Relaxed structures from a DFT study of Ti(N(CH3)2) adsorbed on Al-terminated Al3Ti(110)

They can include metastable forms and reference structures, such as a clean host or a free molecule. Learned potentials proposed many of the starting structures, and made any amorphous part.

A slab (Al66C2H6NTi19, net moment 1.1 μB), relaxed in rev-vdW-DF2 with the first 48 atoms held:
94
Lattice="10.842 0 0 -2.7105 12.9145 0 0 0 25" pbc="T T F"
Al 1.355 2.152 6
Al 4.066 2.152 6
Al 6.776 2.152 6
Al 9.487 2.152 6
Al -1.355 6.457 6
Al 1.355 6.457 6
Al 4.066 6.457 6
Al 6.776 6.457 6
Al -1.355 10.762 6
Al 1.355 10.762 6
Al 4.066 10.762 6
Al 6.776 10.762 6
Al 0 0 7.355
Ti 2.711 0 7.355
Al 5.421 0 7.355
Ti 8.132 0 7.355
Ti 0 4.305 7.355
Al 2.71 4.305 7.355
Ti 5.421 4.305 7.355
Al 8.132 4.305 7.355
Al 0 8.61 7.355
Ti 2.711 8.61 7.355
Al 5.421 8.61 7.355
Ti 8.131 8.61 7.355
Al 1.355 2.152 8.71
Al 4.066 2.152 8.71
Al 6.776 2.152 8.71
Al 9.487 2.152 8.71
Al -1.355 6.457 8.71
Al 1.355 6.457 8.71
Al 4.066 6.457 8.71
Al 6.776 6.457 8.71
Al -1.355 10.762 8.71
Al 1.355 10.762 8.71
Al 4.066 10.762 8.71
Al 6.776 10.762 8.71
Ti 0 0 10.066
Al 2.711 0 10.066
Ti 5.421 0 10.066
Al 8.132 0 10.066
Al 0 4.305 10.066
Ti 2.71 4.305 10.066
Al 5.421 4.305 10.066
Ti 8.132 4.305 10.066
Ti 0 8.61 10.066
Al 2.711 8.61 10.066
Ti 5.421 8.61 10.066
Al 8.131 8.61 10.066
Al 1.358 2.172 11.437
Al 4.066 2.168 11.416
Al 6.778 2.155 11.405
Al 9.48 2.153 11.4
Al -1.354 6.457 11.406
Al 1.355 6.458 11.41
Al 4.067 6.457 11.407
Al 6.777 6.456 11.407
Al -1.358 10.748 11.378
Al 1.359 10.738 11.408
Al 4.071 10.758 11.391
Al 6.773 10.763 11.4
Ti 0.011 12.881 12.692
Ti 8.133 0.008 12.788
Ti -0.006 4.311 12.78
Ti 5.418 4.301 12.782
Ti 2.72 8.622 12.79
Ti 8.134 8.614 12.778
Al 2.702 4.318 12.947
Al 0.001 0.04 12.963
Al 8.128 4.322 12.955
Al 0.004 8.631 12.979
Al 5.43 8.592 12.954
Al 2.709 12.893 12.96
Al 4.111 10.74 14.022
Al -1.403 10.755 14.014
Al 4.056 2.212 14.114
Al 6.772 2.164 14.054
Al 9.471 2.171 14.061
Al -1.353 6.463 14.06
Al 1.356 6.465 14.067
Al 4.061 6.457 14.061
Al 6.774 6.46 14.065
Al 6.768 10.771 14.052
Al 1.333 2.225 14.168
Al 1.403 10.704 14.197
Ti 0.052 12.892 15.181
N 1.03 11.27 16.088
H 4.697 0.269 16.253
H -0.143 9.552 16.449
H 3.04 11.831 16.631
C 1.989 12.164 16.738
C 0.596 10.179 16.971
H 1.448 9.538 17.261
H 1.754 12.306 17.806
H 0.128 10.574 17.891

A slab (Al66C2H6NTi19, net moment 1.1 μB), relaxed in rev-vdW-DF2 with the first 48 atoms held:
94
Lattice="10.842 0 0 -2.7105 12.9145 0 0 0 25" pbc="T T F"
Al 1.355 2.152 6
Al 4.066 2.152 6
Al 6.776 2.152 6
Al 9.487 2.152 6
Al -1.355 6.457 6
Al 1.355 6.457 6
Al 4.066 6.457 6
Al 6.776 6.457 6
Al -1.355 10.762 6
Al 1.355 10.762 6
Al 4.066 10.762 6
Al 6.776 10.762 6
Al 0 0 7.355
Ti 2.711 0 7.355
Al 5.421 0 7.355
Ti 8.132 0 7.355
Ti 0 4.305 7.355
Al 2.71 4.305 7.355
Ti 5.421 4.305 7.355
Al 8.132 4.305 7.355
Al 0 8.61 7.355
Ti 2.711 8.61 7.355
Al 5.421 8.61 7.355
Ti 8.131 8.61 7.355
Al 1.355 2.152 8.71
Al 4.066 2.152 8.71
Al 6.776 2.152 8.71
Al 9.487 2.152 8.71
Al -1.355 6.457 8.71
Al 1.355 6.457 8.71
Al 4.066 6.457 8.71
Al 6.776 6.457 8.71
Al -1.355 10.762 8.71
Al 1.355 10.762 8.71
Al 4.066 10.762 8.71
Al 6.776 10.762 8.71
Ti 0 0 10.066
Al 2.711 0 10.066
Ti 5.421 0 10.066
Al 8.132 0 10.066
Al 0 4.305 10.066
Ti 2.71 4.305 10.066
Al 5.421 4.305 10.066
Ti 8.132 4.305 10.066
Ti 0 8.61 10.066
Al 2.711 8.61 10.066
Ti 5.421 8.61 10.066
Al 8.131 8.61 10.066
Al 1.354 2.15 11.404
Al 4.068 2.153 11.41
Al 6.778 2.155 11.412
Al 9.486 2.154 11.404
Al -1.35 6.445 11.374
Al 6.772 6.434 11.415
Al 1.359 6.46 11.399
Al 4.061 6.452 11.385
Al -1.355 10.784 11.433
Al 1.362 10.762 11.403
Al 4.065 10.764 11.404
Al 6.778 10.776 11.417
Ti 8.123 8.578 12.692
Ti 2.722 0.007 12.78
Ti 0.001 4.306 12.773
Ti 5.415 4.319 12.791
Ti 2.71 8.615 12.785
Ti 5.431 12.911 12.785
Al 0.011 0.01 12.944
Al 5.434 0.022 12.961
Al 2.703 4.283 12.951
Al 8.127 4.32 12.986
Al 5.422 8.578 12.95
Al -0.005 8.655 12.974
Al -1.305 6.431 14.006
Al 4.024 6.435 14.013
Al 1.365 6.465 14.048
Al 1.359 2.148 14.063
Al 9.492 2.148 14.059
Al 4.075 2.163 14.066
Al 6.785 2.165 14.07
Al 1.383 10.783 14.064
Al 4.078 10.766 14.052
Al 6.801 10.794 14.112
Al 6.734 6.41 14.225
Al -1.315 10.859 14.162
Ti 8.164 8.576 15.167
N 7.025 7.045 16.109
H 5.467 8.505 16.161
H 8.432 5.501 16.506
C 5.875 7.686 16.777
H 5.055 6.961 16.947
C 7.594 6.017 16.999
H 6.83 5.261 17.261
H 6.17 8.098 17.76
H 7.965 6.464 17.939

A slab (Al66C2H6NTi19, net moment 1.2 μB), relaxed in rev-vdW-DF2 with the first 48 atoms held:
94
Lattice="10.842 0 0 -2.7105 12.9145 0 0 0 25" pbc="T T F"
Al 1.355 2.152 6
Al 4.066 2.152 6
Al 6.776 2.152 6
Al 9.487 2.152 6
Al -1.355 6.457 6
Al 1.355 6.457 6
Al 4.066 6.457 6
Al 6.776 6.457 6
Al -1.355 10.762 6
Al 1.355 10.762 6
Al 4.066 10.762 6
Al 6.776 10.762 6
Al 0 0 7.355
Ti 2.711 0 7.355
Al 5.421 0 7.355
Ti 8.132 0 7.355
Ti 0 4.305 7.355
Al 2.71 4.305 7.355
Ti 5.421 4.305 7.355
Al 8.132 4.305 7.355
Al 0 8.61 7.355
Ti 2.711 8.61 7.355
Al 5.421 8.61 7.355
Ti 8.131 8.61 7.355
Al 1.355 2.152 8.71
Al 4.066 2.152 8.71
Al 6.776 2.152 8.71
Al 9.487 2.152 8.71
Al -1.355 6.457 8.71
Al 1.355 6.457 8.71
Al 4.066 6.457 8.71
Al 6.776 6.457 8.71
Al -1.355 10.762 8.71
Al 1.355 10.762 8.71
Al 4.066 10.762 8.71
Al 6.776 10.762 8.71
Ti 0 0 10.066
Al 2.711 0 10.066
Ti 5.421 0 10.066
Al 8.132 0 10.066
Al 0 4.305 10.066
Ti 2.71 4.305 10.066
Al 5.421 4.305 10.066
Ti 8.132 4.305 10.066
Ti 0 8.61 10.066
Al 2.711 8.61 10.066
Ti 5.421 8.61 10.066
Al 8.131 8.61 10.066
Al 1.355 2.153 11.408
Al 4.065 2.151 11.407
Al 6.776 2.153 11.406
Al 9.486 2.155 11.411
Al -1.351 6.435 11.416
Al 6.771 6.445 11.375
Al 1.36 6.452 11.385
Al 4.062 6.46 11.4
Al -1.357 10.776 11.416
Al 1.354 10.764 11.405
Al 4.059 10.761 11.402
Al 6.776 10.785 11.433
Ti 8.139 8.579 12.692
Ti 8.118 0.011 12.777
Ti 0.005 4.32 12.793
Ti 5.418 4.305 12.774
Ti 2.711 8.615 12.786
Ti -0.011 12.908 12.787
Al 10.829 0.015 12.948
Al -0.001 8.579 12.947
Al 5.408 0.018 12.957
Al 2.714 4.283 12.953
Al 8.136 4.321 12.985
Al 5.426 8.655 12.978
Al 1.397 6.435 14.012
Al 6.723 6.429 14.007
Al 4.054 6.465 14.05
Al 1.343 2.153 14.064
Al 4.055 2.153 14.066
Al 6.771 2.159 14.06
Al 9.482 2.159 14.069
Al -1.385 10.791 14.11
Al 1.341 10.765 14.053
Al 4.038 10.783 14.063
Al -1.314 6.415 14.229
Al 6.733 10.864 14.162
Ti 8.081 8.577 15.167
N 9.246 7.065 16.11
H -0.012 8.496 16.141
H 7.824 5.54 16.529
C -0.439 7.7 16.773
C 8.669 6.052 17.013
H 0.363 6.961 16.967
H 9.426 5.29 17.279
H -0.733 8.139 17.743
H 8.307 6.512 17.95

A slab (Al66C2H6NTi19, net moment 0.5 μB), relaxed in rev-vdW-DF2 with the first 48 atoms held:
94
Lattice="10.842 0 0 -2.7105 12.9145 0 0 0 25" pbc="T T F"
Al 1.355 2.152 6
Al 4.066 2.152 6
Al 6.776 2.152 6
Al 9.487 2.152 6
Al -1.355 6.457 6
Al 1.355 6.457 6
Al 4.066 6.457 6
Al 6.776 6.457 6
Al -1.355 10.762 6
Al 1.355 10.762 6
Al 4.066 10.762 6
Al 6.776 10.762 6
Al 0 0 7.355
Ti 2.711 0 7.355
Al 5.421 0 7.355
Ti 8.132 0 7.355
Ti 0 4.305 7.355
Al 2.71 4.305 7.355
Ti 5.421 4.305 7.355
Al 8.132 4.305 7.355
Al 0 8.61 7.355
Ti 2.711 8.61 7.355
Al 5.421 8.61 7.355
Ti 8.131 8.61 7.355
Al 1.355 2.152 8.71
Al 4.066 2.152 8.71
Al 6.776 2.152 8.71
Al 9.487 2.152 8.71
Al -1.355 6.457 8.71
Al 1.355 6.457 8.71
Al 4.066 6.457 8.71
Al 6.776 6.457 8.71
Al -1.355 10.762 8.71
Al 1.355 10.762 8.71
Al 4.066 10.762 8.71
Al 6.776 10.762 8.71
Ti 0 0 10.066
Al 2.711 0 10.066
Ti 5.421 0 10.066
Al 8.132 0 10.066
Al 0 4.305 10.066
Ti 2.71 4.305 10.066
Al 5.421 4.305 10.066
Ti 8.132 4.305 10.066
Ti 0 8.61 10.066
Al 2.711 8.61 10.066
Ti 5.421 8.61 10.066
Al 8.131 8.61 10.066
Al 1.352 2.131 11.422
Al 4.072 2.133 11.43
Al 6.779 2.155 11.404
Al 9.485 2.152 11.406
Al -1.356 6.457 11.404
Al 1.351 6.477 11.421
Al 4.072 6.478 11.431
Al 6.779 6.456 11.406
Al -1.356 10.761 11.405
Al 1.356 10.763 11.4
Al 4.066 10.763 11.405
Al 6.776 10.762 11.411
Al 2.717 4.305 12.682
Ti 0.032 4.306 12.838
Ti 5.4 4.303 12.831
Ti 2.71 8.63 12.761
Ti 8.131 8.612 12.783
Ti 0 12.894 12.762
Ti 5.42 12.913 12.782
Al 0.007 0.001 12.969
Al 5.412 0.011 12.975
Al 8.135 4.304 12.965
Al 0.006 8.605 12.97
Al 5.411 8.602 12.974
Al 6.781 2.14 14.051
Al 9.484 2.137 14.052
Al 1.377 2.151 14.111
Al 4.042 2.17 14.117
Al 4.043 6.44 14.119
Al 1.379 6.459 14.109
Al 6.778 6.47 14.052
Al 9.48 6.473 14.05
Al -1.36 10.762 14.061
Al 1.355 10.763 14.054
Al 4.069 10.763 14.058
Al 6.775 10.761 14.065
Ti 2.633 4.305 15.325
H 4.221 4.31 16.99
N 2.107 4.301 17.136
H 0.045 4.291 17.454
C 3.413 4.306 17.769
C 0.979 4.294 18.033
H 3.589 3.403 18.385
H 3.581 5.207 18.388
H 0.991 3.398 18.684
H 0.983 5.186 18.689

A slab (Al66C2H6NTi19, net moment 0.5 μB), relaxed in rev-vdW-DF2 with the first 48 atoms held:
94
Lattice="10.842 0 0 -2.7105 12.9145 0 0 0 25" pbc="T T F"
Al 1.355 2.152 6
Al 4.066 2.152 6
Al 6.776 2.152 6
Al 9.487 2.152 6
Al -1.355 6.457 6
Al 1.355 6.457 6
Al 4.066 6.457 6
Al 6.776 6.457 6
Al -1.355 10.762 6
Al 1.355 10.762 6
Al 4.066 10.762 6
Al 6.776 10.762 6
Al 0 0 7.355
Ti 2.711 0 7.355
Al 5.421 0 7.355
Ti 8.132 0 7.355
Ti 0 4.305 7.355
Al 2.71 4.305 7.355
Ti 5.421 4.305 7.355
Al 8.132 4.305 7.355
Al 0 8.61 7.355
Ti 2.711 8.61 7.355
Al 5.421 8.61 7.355
Ti 8.131 8.61 7.355
Al 1.355 2.152 8.71
Al 4.066 2.152 8.71
Al 6.776 2.152 8.71
Al 9.487 2.152 8.71
Al -1.355 6.457 8.71
Al 1.355 6.457 8.71
Al 4.066 6.457 8.71
Al 6.776 6.457 8.71
Al -1.355 10.762 8.71
Al 1.355 10.762 8.71
Al 4.066 10.762 8.71
Al 6.776 10.762 8.71
Ti 0 0 10.066
Al 2.711 0 10.066
Ti 5.421 0 10.066
Al 8.132 0 10.066
Al 0 4.305 10.066
Ti 2.71 4.305 10.066
Al 5.421 4.305 10.066
Ti 8.132 4.305 10.066
Ti 0 8.61 10.066
Al 2.711 8.61 10.066
Ti 5.421 8.61 10.066
Al 8.131 8.61 10.066
Al 1.355 2.152 11.4
Al 4.067 2.154 11.405
Al 6.777 2.153 11.411
Al 9.486 2.151 11.405
Al 1.36 6.437 11.421
Al 9.481 6.436 11.431
Al 4.067 6.458 11.404
Al 6.774 6.458 11.406
Al -1.362 10.782 11.43
Al 1.359 10.784 11.422
Al 4.067 10.762 11.406
Al 6.774 10.76 11.404
Al -0.008 8.61 12.683
Ti 2.711 0.021 12.762
Ti 8.133 0.002 12.782
Ti 0.002 4.285 12.761
Ti 5.422 4.302 12.783
Ti 2.679 8.608 12.838
Ti 8.153 8.611 12.831
Al 5.415 -0.001 12.968
Al 2.705 4.309 12.97
Al 8.143 4.314 12.974
Al 5.418 8.61 12.965
Al -2.701 12.903 12.975
Al 1.356 2.151 14.054
Al 4.072 2.153 14.061
Al 6.779 2.153 14.065
Al 9.485 2.152 14.058
Al 4.073 6.441 14.05
Al 6.775 6.445 14.052
Al -1.331 6.475 14.12
Al 1.333 6.455 14.108
Al -1.33 10.744 14.118
Al 1.334 10.765 14.11
Al 4.069 10.778 14.052
Al 6.772 10.775 14.051
Ti 0.086 8.61 15.323
H -1.432 8.607 17.053
N 0.685 8.61 17.111
H 2.757 8.614 17.336
C -0.593 8.608 17.798
C 1.852 8.612 17.958
H -0.738 7.705 18.422
H -0.741 9.509 18.423
H 1.876 7.717 18.61
H 1.872 9.505 18.612
